Relaxed crystal structures

BaNi2F6 (P-31m), relaxed in r2SCAN:
{"group": "P-31m", "cell": {"a": 5.294, "c": 5.607}, "sites": [["Ba", "1a", 0, 0, 0], ["Ni", "2d", "1/3", "2/3", 0.5], ["F", "6k", 0.3747, 0, 0.3003]]}

BaNi2F6 (Pnma), relaxed in r2SCAN:
{"group": "Pnma", "cell": {"a": 10.99, "b": 7.953, "c": 5.702}, "sites": [["Ba", "4c", 0.0637, 0.25, 0.5437], ["Ni", "8d", 0.1365, 0.9968, 0.0542], ["F", "8d", 0.9754, 0.0313, 0.2252], ["F", "8d", 0.2171, 0.0308, 0.3619], ["F", "4c", 0.1356, 0.25, 0.9992], ["F", "4c", 0.1303, 0.75, 0.129]]}

Gd4Te7 (Pban), relaxed in r2SCAN:
{"group": "Pban", "origin": 2, "cell": {"a": 6.125, "b": 12.305, "c": 8.99}, "sites": [["Gd", "8m", 0.015, 0.1228, 0.2679], ["Te", "2a", 0.25, 0.25, 0], ["Te", "4i", 0.25, 0.5229, 0], ["Te", "8m", 0.0075, 0.6264, 0.6307]]}
